Relaxed point defects in GeTe (Pnma)

Each is one defect in a periodic cell, named by the atoms that it adds and removes. Nearby atoms may have rearranged, and its site needn't be the most stable one. Unless it was free, the lattice is the bulk crystal's, which may come from another functional.

One Te vacancy (Ge32Te31), relaxed in r2SCAN+D4:
63
Lattice="0 8.2447 9.4126 0 8.2447 -9.4126 -11.8344 -24.734 0" pbc="T T T"
Te -10.149 -13.473 -7.178
Te -1.677 5.13 -7.032
Ge -7.404 -9.115 -6.762
Ge -7.432 -4.988 -6.686
Ge -1.561 3.073 -5.179
Ge -1.518 7.213 -5.207
Te -7.57 -7.108 -4.866
Te -4.246 -1.027 -4.69
Te -4.252 3.059 -4.681
Ge -10.119 -11.419 -4.57
Te -9.834 -13.668 -2.906
Ge -4.314 -3.088 -2.829
Ge -4.334 1.014 -2.829
Te -10.078 -9.38 -2.626
Te -10.025 -17.561 -2.39
Te -1.64 5.153 -2.362
Te -1.605 9.277 -2.381
Te -1.637 1.019 -2.341
Ge -7.26 -0.605 -2.073
Ge -7.421 -9.295 -2.048
Ge -7.281 -13.321 -1.911
Ge -7.37 -5.186 -1.859
Ge -1.48 -1.043 -0.495
Ge -1.484 3.091 -0.512
Ge -1.514 7.223 -0.52
Ge -1.502 11.32 -0.524
Te -7.629 -7.323 -0.156
Te -7.587 -15.304 -0.06
Te -7.615 -11.257 -0.12
Te -4.194 -5.163 -0.006
Te -4.171 -1.044 0.01
Te -4.176 3.1 -0.005
Te -4.195 7.217 -0.011
Te -7.537 -3.247 0.126
Ge -10.33 -7.234 0.326
Ge -10.261 -19.6 0.403
Ge -10.293 -15.38 0.382
Ge -10.296 -11.306 0.37
Ge -4.342 -7.219 1.85
Ge -4.338 -3.101 1.846
Ge -4.386 1.027 1.839
Ge -4.32 5.158 1.843
Te -10.104 -17.471 2.206
Te -10.289 -9.248 2.206
Te -10.116 -13.333 2.252
Ge -7.417 -4.943 2.322
Te -1.715 1.041 2.369
Te -1.641 5.164 2.361
Te -1.653 9.274 2.366
Ge -7.831 -8.739 3.222
Ge -1.54 3.1 4.212
Ge -1.553 7.221 4.214
Te -7.473 -3.036 4.348
Te -7.622 -11.157 4.585
Te -4.202 -1.027 4.718
Te -4.219 3.108 4.724
Ge -10.247 -15.445 5.065
Ge -10.272 -11.336 5.18
Ge -8.543 -7.62 5.511
Ge -4.337 -3.097 6.556
Ge -4.298 1.034 6.567
Te -10.056 -13.414 6.965
Te -1.608 5.143 7.056
